Relaxed structures from a DFT study of these cases:
- an O vacancy with added H near the interface of amorphous HfO2 on amorphous Al2O3
- an O vacancy near the interface of amorphous HfO2 on amorphous Al2O3

They can include metastable forms and reference structures, such as a clean host or a free molecule. Learned potentials proposed many of the starting structures, and made any amorphous part.

A periodic cell (Al52Hf40O158), relaxed in r2SCAN:
250
Lattice="11 0 0 0 11 0 0 0 23.3476" pbc="T T T"
Al 7.813 5.66 0.011
O 0.782 4.486 0.132
Hf 0.064 6.537 0.183
Hf 4.698 2.172 0.439
O 9.72 3.038 0.527
O 3.784 5.407 0.5
Hf 1.419 9.407 0.452
O 7.223 7.221 0.576
O 2.557 0.167 0.695
Hf 8.215 1.817 0.838
O 1.77 7.427 1.132
Hf 8.097 8.903 1.081
Hf 4.396 9.935 1.112
O 10.141 8.222 1.151
O 4.476 7.757 1.291
O 8.626 10.965 1.489
O 7.468 4.926 1.607
O 1.005 1.884 1.718
O 6.35 9.753 1.792
O 5.067 3.696 1.905
Hf 5.307 5.772 1.884
O 10.174 5.606 2.014
O 4.531 1.117 2.096
Hf 0.081 3.72 2.118
O 1.08 9.7 2.509
O 7.173 1.791 2.709
Hf 2.43 0.66 2.84
Hf 2.848 8.113 2.85
O 1.708 4.375 2.916
Hf 10.726 8.206 3.137
O 8.469 8.986 3.157
O 3.696 9.971 3.174
Hf 8.46 5.245 3.317
O 3.932 6.373 3.322
Hf 7.357 10.837 3.292
O 9.553 3.454 3.526
O 6.621 6.459 3.495
Hf 5.283 2.641 3.648
O 1.252 7.056 3.626
O 3.439 1.899 4.122
O 9.45 6.933 4.197
O 7.074 3.978 4.346
O 1.228 0.862 4.444
Hf 2.536 5.266 4.41
O 8.917 0.456 4.473
O 4.503 4.301 4.461
Hf 7.479 7.942 4.713
O 6.369 9.746 4.722
Hf 8.366 2.44 4.971
O 10.803 9.069 4.974
O 6.405 1.581 5.206
Hf 10.732 0.035 5.427
O 3.111 8.163 5.417
O 1.882 3.613 5.518
Hf 5.749 5.573 5.485
O 7.793 6.056 5.709
O 5.739 7.59 5.838
O 1.321 6.121 5.938
Hf 4.616 9.35 5.916
Hf 2.551 1.679 6.029
O 4.101 0.29 6.057
O 10.179 1.974 6.071
Hf 10.447 7.226 6.125
O 10.1 5.129 6.188
O 8.578 8.628 6.226
O 3.879 5.609 6.589
O 4.283 2.822 6.783
O 1.377 10.989 6.802
O 8.154 3.178 6.861
Hf 0.76 4.306 7.015
Hf 5.6 1.316 7.162
Hf 2.664 7.163 7.214
O 0.829 8.228 7.345
O 6.322 5.041 7.4
Hf 8.39 5.102 7.443
O 9.858 10.639 7.402
O 7.673 0.859 7.606
Hf 7.86 9.869 7.564
O 5.818 10.158 7.599
O 1.395 2.394 7.699
O 9.469 6.947 7.899
O 3.65 8.83 7.905
Hf 9.443 1.792 7.981
Hf 4.665 4.248 8.225
O 10.173 3.81 8.349
Hf 0.613 9.964 8.331
O 1.467 5.682 8.387
O 3.776 0.93 8.594
O 5.872 2.632 8.855
O 2.964 3.607 9.113
O 4.05 6.148 9.216
O 10.955 0.87 9.371
O 8.336 9.29 9.369
Hf 4.232 10.128 9.392
Hf 2.081 1.761 9.523
O 8.366 5.397 9.579
O 2.055 10.434 9.736
O 8.867 2.272 9.939
Hf 9.409 7.397 9.861
O 10.985 8.685 9.937
O 5.727 8.608 10.008
Hf 2.308 5.301 10.145
Hf 9.74 4.098 10.266
O 5.843 0.148 10.367
O 0.935 3.808 10.501
O 2.24 7.331 10.518
O 4.473 4.042 10.568
Hf 5.472 2.141 10.799
Hf 4.384 7.402 10.83
O 10.481 6.033 10.968
Hf 7.184 9.723 11.041
O 3.588 1.584 11.16
Hf 10.126 0.99 11.278
O 3.626 9.252 11.254
Hf 1.484 9.061 11.38
O 8.29 7.879 11.468
O 1.168 1.527 11.637
O 5.559 4.136 11.585
O 8.245 0.329 11.748
O 10.093 2.991 12.035
O 10.88 10.207 12.081
Al 0.871 3.287 12.207
O 3.433 5.876 12.221
O 5.865 6.793 12.186
Al 2.689 1.253 12.682
O 6.429 1.982 12.661
Al 10.679 6.241 12.704
Al 5.141 5.338 12.85
Al 7.393 7.372 12.923
O 0.931 7.531 12.917
O 6.87 9.183 12.998
O 0.777 4.898 13.075
O 2.062 10.458 13.184
Al 8.042 1.345 13.308
O 2.244 2.954 13.347
O 8.945 6.042 13.326
Al 2.43 6.704 13.546
O 4.175 0.661 13.62
O 9.813 0.879 13.608
Al 0.271 10.728 13.833
O 6.545 4.608 13.871
O 3.465 8.139 13.988
Al 5.589 1.524 14.157
Al 8.264 4.577 14.171
Al 3.53 10.011 14.22
O 8.575 2.861 14.253
O 4.544 5.743 14.525
O 7.001 0.489 14.568
Al 1.57 4.096 14.678
O 6.788 7.322 14.729
Al 6.822 9.727 14.675
O 0.846 1.216 14.874
Al 10.198 2.162 14.893
Al 4.868 7.529 15.004
O 2.054 5.829 15.073
O 5.143 9.456 15.24
O 10.765 9.68 15.177
O 10.828 3.856 15.267
Al 5.513 4.508 15.318
O 5.264 2.739 15.449
O 8.194 9.2 15.666
O 3.058 10.772 15.756
O 8.401 5.21 15.854
Al 8.183 7.362 15.949
Al 2.185 1.313 16.024
O 2.4 3.172 15.984
O 9.979 7.082 16.098
O 9.62 1.236 16.29
Al 10.257 5.183 16.426
Al 0.068 8.465 16.448
Al 9.323 10.428 16.374
O 4.318 7.287 16.664
Al 2.311 6.236 16.82
O 5.921 4.873 16.986
Al 4.345 10.246 16.993
O 1.631 7.904 17.1
Al 5.545 2.299 17.222
O 5.333 0.635 17.35
O 0.737 5.485 17.319
O 7.27 2.813 17.413
Al 7.701 4.623 17.43
O 7.378 7.131 17.517
Al 8.561 1.645 17.614
O 10.38 9.681 17.613
O 8.059 10.97 17.648
O 2.532 1.502 17.722
Al 2.571 3.334 17.785
Al 5.619 7.557 17.828
O 9.588 4.322 17.9
O 3.226 5.124 17.883
O 5.574 9.278 17.997
O 2.975 10.022 18.171
O 4.436 3.107 18.412
Al 4.919 4.914 18.513
Al 2.141 8.607 18.662
Al 6.905 10.212 18.717
O 1.177 3.492 18.914
Al 0.19 5.016 19.014
O 7.684 5.093 19.147
Al 2.727 0.463 19.24
O 9.207 2.021 19.175
O 5.352 6.521 19.185
Al 10.736 10.331 19.243
Al 8.07 6.951 19.291
O 9.806 6.791 19.394
O 0.899 0.594 19.521
O 7.759 8.84 19.496
Al 8.869 3.797 19.648
O 0.714 8.931 19.647
O 1.198 6.221 19.884
O 3.134 7.867 19.877
O 6.777 0.398 20.113
Al 1.025 2.265 20.198
O 2.778 1.955 20.263
O 5.397 4.372 20.273
Al 4.013 3.149 20.423
Al 0.046 7.481 20.399
O 9.545 10.742 20.442
O 10.333 4.219 20.536
O 3.833 10.61 20.486
Al 8.351 1.216 20.585
Al 2.752 6.267 20.747
O 7.898 2.985 20.906
Al 5.8 6.042 20.991
O 7.327 6.968 20.989
O 3.016 4.48 21.099
Al 4.042 8.846 21.093
Al 7.343 8.71 21.218
Al 5.326 0.234 21.273
O 5.114 2.176 21.422
O 5.733 9.335 21.422
Al 6.428 3.419 21.674
O 4.381 6.907 21.681
O 0.508 2.378 21.907
O 10.987 7.958 22.085
Al 9.703 10.598 22.205
O 8.616 0.988 22.353
Al 10.418 3.831 22.355
O 6.459 5.041 22.393
O 1.98 6.312 22.366
O 8.46 9.322 22.449
O 9.453 5.441 22.718
O 3.155 8.905 22.673
Al 2.53 4.522 22.886
O 0.263 10.941 22.945
O 5.117 0.279 23.041
O 2.847 2.749 23.22
Al 1.362 1.479 23.328
O 6.637 2.631 23.318
Al 3.363 7.115 23.314
